Relaxed structures: R-3 MgPSe3(0001) on P63/mmc WSe2(0001)

1 cell of MgPSe3(0001) on 4 of WSe2(0001), with [11-20] along [11-20]; the film is strained by +3.2% and +3.2% in the plane and −1.7% along its normal. The learned potential PET-MAD placed the film on the substrate, for up to three pairs of terminations. DFT then relaxed up to 6 Å on each side of the interface, with the rest of the substrate held and the rest of the film rigid, and the same atoms of each slab alone.

The interface (6 Mg, 6 P, 50 Se and 16 W atoms), relaxed in r2SCAN+rVV10:
78
Lattice="6.5986 0 0 -3.2993 5.7146 0 0 0 57.6" pbc="T T F"
Se 1.656 0.946 7.226
Se 4.955 0.946 7.226
Se 0.006 3.803 7.226
Se 3.306 3.803 7.226
W 0.004 1.898 8.889
W 3.303 1.898 8.889
W -1.646 4.755 8.889
W 1.653 4.755 8.889
Se 1.653 0.945 10.55
Se 4.953 0.945 10.55
Se 0.004 3.803 10.55
Se 3.303 3.803 10.55
Se 0 1.905 13.866
Se 3.299 1.905 13.866
Se -1.65 4.762 13.866
Se 1.65 4.762 13.866
W 1.65 0.952 15.532
W 4.949 0.952 15.532
W 0 3.81 15.532
W 3.299 3.81 15.532
Se 0 1.905 17.198
Se 3.299 1.905 17.198
Se -1.65 4.762 17.198
Se 1.65 4.762 17.198
Se 1.65 0.952 20.408
Se 4.949 0.952 20.408
Se 0 3.81 20.408
Se 3.299 3.81 20.408
W 0 1.905 22.074
W 3.299 1.905 22.074
W -1.65 4.762 22.074
W 1.65 4.762 22.074
Se 1.65 0.952 23.74
Se 4.949 0.952 23.74
Se 0 3.81 23.74
Se 3.299 3.81 23.74
Se -0.006 1.887 27.025
Se 3.293 1.88 27.025
Se -1.654 4.74 27.026
Se 1.65 4.741 27.025
W 1.64 0.93 28.692
W 4.945 0.931 28.69
W -0.001 3.793 28.692
W 3.298 3.784 28.691
Se -0.008 1.892 30.356
Se 3.289 1.874 30.354
Se -1.654 4.74 30.36
Se 1.656 4.741 30.355
Se 0.582 0.795 33.812
Se 3.898 2.828 33.814
Se 0.481 4.681 33.813
P -1.645 4.673 34.404
Mg 4.953 0.864 35.51
Mg 1.654 2.768 35.483
P -1.645 4.673 36.612
Se 2.707 0.815 37.186
Se -0.563 2.833 37.184
Se 2.818 4.656 37.184
Se 0.491 0.868 40.455
Se 3.876 2.698 40.455
Se 0.597 4.714 40.455
P 4.954 0.855 41.03
Mg 1.656 2.758 42.145
Mg -1.645 4.664 42.12
P 4.954 0.856 43.238
Se 2.818 0.842 43.812
Se -0.584 2.712 43.811
Se 2.73 4.724 43.812
Se 0.599 0.905 47.048
Se 3.788 2.779 47.05
Se 0.575 4.603 47.053
P 1.654 2.759 47.628
Mg 4.952 0.856 48.714
Mg -1.647 4.667 48.739
P 1.652 2.756 49.835
Se 2.727 0.911 50.408
Se -0.483 2.749 50.408
Se 2.714 4.61 50.404

The strained slab of R-3 MgPSe3(0001) alone (6 Mg, 6 P and 18 Se atoms), relaxed in r2SCAN+rVV10:
30
Lattice="6.5986 0 0 -3.2993 5.7146 0 0 0 30.24" pbc="T T F"
Se 0.585 0.791 6.846
Se 3.895 2.807 6.846
Se 0.492 4.666 6.845
P -1.643 4.659 7.418
Mg 4.957 0.851 8.532
Mg 1.658 2.757 8.518
P -1.641 4.659 9.625
Se 2.715 0.8 10.201
Se -0.563 2.818 10.202
Se 2.824 4.649 10.201
Se 0.493 0.858 13.441
Se 3.878 2.689 13.442
Se 0.599 4.704 13.442
P 4.956 0.845 14.017
Mg 1.658 2.749 15.132
Mg -1.643 4.654 15.107
P 4.956 0.846 16.225
Se 2.82 0.833 16.799
Se -0.582 2.702 16.797
Se 2.732 4.715 16.798
Se 0.601 0.895 20.035
Se 3.791 2.769 20.036
Se 0.577 4.593 20.04
P 1.656 2.749 20.614
Mg 4.954 0.846 21.701
Mg -1.644 4.657 21.725
P 1.654 2.746 22.821
Se 2.729 0.902 23.395
Se -0.48 2.74 23.395
Se 2.716 4.601 23.391
